Relaxed structures: MgIn2SnAs4

In MgIn2SnAs4, one Mg atom in 4 was replaced by Ca, Zn or Ga. All runs used one cell of 32 atoms, in which the atoms and the lattice relaxed.

Ca substituting for Mg in MgIn2SnAs4 (I-42m), 1 in 4, relaxed in r2SCAN:
{"group": "I-4m2", "cell": {"a": 8.707, "c": 24.147}, "sites": [["As", "8i", 0, 0.2464, 0.3093], ["As", "8i", 0, 0.2503, 0.5608], ["As", "8i", 0, 0.252, 0.8123], ["As", "8i", 0, 0.2626, 0.0669], ["Ca", "2a", 0, 0, 0], ["In", "16j", 0.2454, 0.2466, 0.6264], ["Mg", "2b", 0, 0, 0.5], ["Mg", "2c", 0, 0.5, 0.25], ["Mg", "2d", 0, 0.5, 0.75], ["Sn", "4e", 0, 0, 0.2474], ["Sn", "4f", 0, 0.5, 0.0015]]}

Ca substituting for Mg in MgIn2SnAs4 (I-42m), 1 in 4, relaxed in PBEsol:
{"group": "I-4m2", "cell": {"a": 8.685, "c": 24.049}, "sites": [["As", "8i", 0, 0.2468, 0.3094], ["As", "8i", 0, 0.2501, 0.5609], ["As", "8i", 0, 0.2522, 0.8125], ["As", "8i", 0, 0.2615, 0.0669], ["Ca", "2a", 0, 0, 0], ["In", "16j", 0.2453, 0.2466, 0.6264], ["Mg", "2b", 0, 0, 0.5], ["Mg", "2c", 0, 0.5, 0.25], ["Mg", "2d", 0, 0.5, 0.75], ["Sn", "4e", 0, 0, 0.2474], ["Sn", "4f", 0, 0.5, 0.0016]]}

Zn substituting for Mg in MgIn2SnAs4 (I-42m), 1 in 4, relaxed in r2SCAN:
{"group": "I-4m2", "cell": {"a": 8.59, "c": 24.08}, "sites": [["As", "8i", 0, 0.241, 0.0587], ["As", "8i", 0, 0.2494, 0.5618], ["As", "8i", 0, 0.2495, 0.8109], ["As", "8i", 0, 0.2528, 0.3128], ["In", "16j", 0.2475, 0.2477, 0.1242], ["Mg", "2b", 0, 0, 0.5], ["Mg", "2c", 0, 0.5, 0.25], ["Mg", "2d", 0, 0.5, 0.75], ["Sn", "4e", 0, 0, 0.2516], ["Sn", "4f", 0, 0.5, 0.5006], ["Zn", "2a", 0, 0, 0]]}

Zn substituting for Mg in MgIn2SnAs4 (I-42m), 1 in 4, relaxed in PBEsol:
{"group": "I-4m2", "cell": {"a": 8.571, "c": 23.987}, "sites": [["As", "8i", 0, 0.2399, 0.0585], ["As", "8i", 0, 0.2491, 0.562], ["As", "8i", 0, 0.2496, 0.811], ["As", "8i", 0, 0.2533, 0.3131], ["In", "16j", 0.2471, 0.2474, 0.1241], ["Mg", "2b", 0, 0, 0.5], ["Mg", "2c", 0, 0.5, 0.25], ["Mg", "2d", 0, 0.5, 0.75], ["Sn", "4e", 0, 0, 0.2518], ["Sn", "4f", 0, 0.5, 0.5006], ["Zn", "2a", 0, 0, 0]]}

Ga substituting for Mg in MgIn2SnAs4 (I-42m), 1 in 4, relaxed in r2SCAN:
{"group": "I-4m2", "cell": {"a": 8.631, "c": 24.077}, "sites": [["As", "8i", 0, 0.2379, 0.0592], ["As", "8i", 0, 0.2494, 0.8099], ["As", "8i", 0, 0.2495, 0.5618], ["As", "8i", 0, 0.2547, 0.3136], ["Ga", "2a", 0, 0, 0], ["In", "16j", 0.2451, 0.2496, 0.8753], ["Mg", "2b", 0, 0, 0.5], ["Mg", "2c", 0, 0.5, 0.25], ["Mg", "2d", 0, 0.5, 0.75], ["Sn", "4e", 0, 0, 0.2528], ["Sn", "4f", 0, 0.5, 0.5004]]}

Ga substituting for Mg in MgIn2SnAs4 (I-42m), 1 in 4, relaxed in PBEsol:
{"group": "I-4m2", "cell": {"a": 8.608, "c": 23.994}, "sites": [["As", "8i", 0, 0.2383, 0.0593], ["As", "8i", 0, 0.2491, 0.562], ["As", "8i", 0, 0.2494, 0.8099], ["As", "8i", 0, 0.2553, 0.314], ["Ga", "2a", 0, 0, 0], ["In", "16j", 0.2449, 0.2494, 0.8753], ["Mg", "2b", 0, 0, 0.5], ["Mg", "2c", 0, 0.5, 0.25], ["Mg", "2d", 0, 0.5, 0.75], ["Sn", "4e", 0, 0, 0.2532], ["Sn", "4f", 0, 0.5, 0.5006]]}
